Relaxed crystal structures

In7Ge2P7 (R3m), relaxed in r2SCAN+rVV10:
{"group": "R3m", "cell": {"a": 8.302, "c": 20.273}, "sites": [["Ge", "3a", 0, 0, 0], ["Ge", "3a", 0, 0, 0.1205], ["In", "3a", 0, 0, 0.4953], ["In", "9b", 0.5013, 0.4987, -0.0022], ["In", "9b", 0.8319, 0.1681, 0.1627], ["P", "3a", 0, 0, 0.6206], ["P", "9b", 0.5003, 0.4997, 0.1223], ["P", "9b", 0.1574, 0.8426, 0.9567]]}

In8SbP7 (P3m1), relaxed in r2SCAN+rVV10:
{"group": "P3m1", "cell": {"a": 8.415, "c": 6.915}, "sites": [["In", "1b", "1/3", "2/3", -0.0245], ["In", "3d", 0.833, 0.167, 0.0147], ["In", "1c", "2/3", "1/3", 0.5168], ["In", "3d", 0.1571, 0.8429, 0.5157], ["Sb", "1b", "1/3", "2/3", 0.3769], ["P", "3d", 0.832, 0.168, 0.386], ["P", "1c", "2/3", "1/3", 0.8892], ["P", "3d", 0.163, 0.837, 0.8844]]}

TlIn5P6 (P31m), relaxed in r2SCAN+rVV10:
{"group": "P31m", "cell": {"a": 7.218, "c": 6.849}, "sites": [["Tl", "1a", 0, 0, 0], ["In", "2b", "1/3", "2/3", -0.0002], ["In", "3c", 0.3348, 0, 0.4989], ["P", "1a", 0, 0, 0.3807], ["P", "2b", "1/3", "2/3", 0.3727], ["P", "3c", 0.3389, 0, 0.8719]]}

In5AsP4 (Cmc21), relaxed in r2SCAN+rVV10:
{"group": "Cmc2_1", "cell": {"a": 20.902, "b": 7.239, "c": 6.868}, "sites": [["In", "4a", 0, 0.3248, -0.003], ["In", "8b", 0.2, 0.3348, 0.0083], ["In", "8b", 0.397, 0.3357, 0.0082], ["As", "4a", 0, 0.3308, 0.3792], ["P", "8b", 0.2013, 0.334, 0.3812], ["P", "8b", 0.3983, 0.3342, 0.3801]]}

In6AsP5 (P31m), relaxed in r2SCAN+rVV10:
{"group": "P31m", "cell": {"a": 7.232, "c": 6.861}, "sites": [["In", "1a", 0, 0, -0.007], ["In", "2b", "1/3", "2/3", 0.0042], ["In", "3c", 0.3409, 0, 0.5051], ["As", "1a", 0, 0, 0.3763], ["P", "2b", "1/3", "2/3", 0.3769], ["P", "3c", 0.3357, 0, 0.8775]]}
